Relaxed point defects in Ta2Sc4C5 (Cm)

Each is one defect in a periodic cell, named by the atoms that it adds and removes. Nearby atoms may have rearranged, and its site needn't be the most stable one. Unless it was free, the lattice is the bulk crystal's, which may come from another functional.

O in place of one C atom (C29OSc24Ta12), relaxed in r2SCAN:
66
Lattice="-3.6774 0 10.6621 4.7526 -4.8672 10.692 9.5052 0 21.384" pbc="T T T"
C 2.885 -1.693 7.931
Sc 3.856 -3.177 9.343
Sc 1.048 -1.653 9.337
C 1.923 -3.198 10.751
C 4.733 -1.673 10.762
Ta 2.78 -1.744 11.946
C 3.87 -3.197 13.248
C 1.052 -1.701 13.255
Sc 4.729 -4.865 14.742
Sc 2.017 -3.21 14.682
Sc -0.785 -1.663 14.679
Sc 4.813 -1.655 14.71
C 2.999 -4.865 16.099
C 0.071 -3.189 16.08
C 5.692 -3.191 16.102
C 2.88 -1.68 16.1
Sc 6.721 -4.865 17.323
Ta 3.742 -3.122 17.292
Ta 6.549 -1.751 17.293
Ta 0.932 -1.746 17.27
C 2.01 -3.19 18.622
C 7.638 -3.169 18.623
C 4.825 -1.698 18.609
Sc 5.801 -3.209 20.029
Sc 2.995 -1.663 20.032
Sc 8.609 -1.686 20.035
Sc 2.84 -4.865 20.081
Sc 8.512 -4.865 20.087
C 6.676 -1.665 21.443
C 6.788 -4.865 21.454
C 3.827 -3.2 21.458
C 9.486 -3.19 21.454
Ta 7.533 -3.118 22.638
Ta 4.753 -1.733 22.612
Sc 4.889 -4.865 22.656
Ta 1.961 -3.028 22.684
C 5.805 -3.162 23.947
C 2.963 -1.695 23.93
C 8.622 -1.666 23.94
Sc 6.669 -4.865 25.42
Sc 3.967 -3.2 25.371
Sc 9.566 -3.208 25.402
Sc 6.77 -1.653 25.374
C 4.943 -4.865 26.785
C 10.56 -4.865 26.806
C 7.632 -3.183 26.792
C 4.823 -1.674 26.772
C 10.444 -1.672 26.794
Sc 8.657 -4.865 28.015
Ta 5.685 -3.117 27.962
Ta 11.302 -3.112 27.985
Ta 8.495 -1.741 27.984
C 9.578 -3.165 29.301
C 6.762 -1.672 29.314
Sc 7.748 -3.2 30.724
Sc 10.45 -4.865 30.754
C 8.739 -4.865 32.132
C 8.579 -1.663 32.15
Sc 6.834 -4.865 33.328
Sc 12.493 -4.865 33.326
Ta 9.506 -3.131 33.304
Ta 6.714 -1.835 33.376
C 7.716 -3.168 34.622
Sc 8.61 -4.865 36.109
Sc 10.601 -4.865 38.682
O 10.563 -4.865 42.68
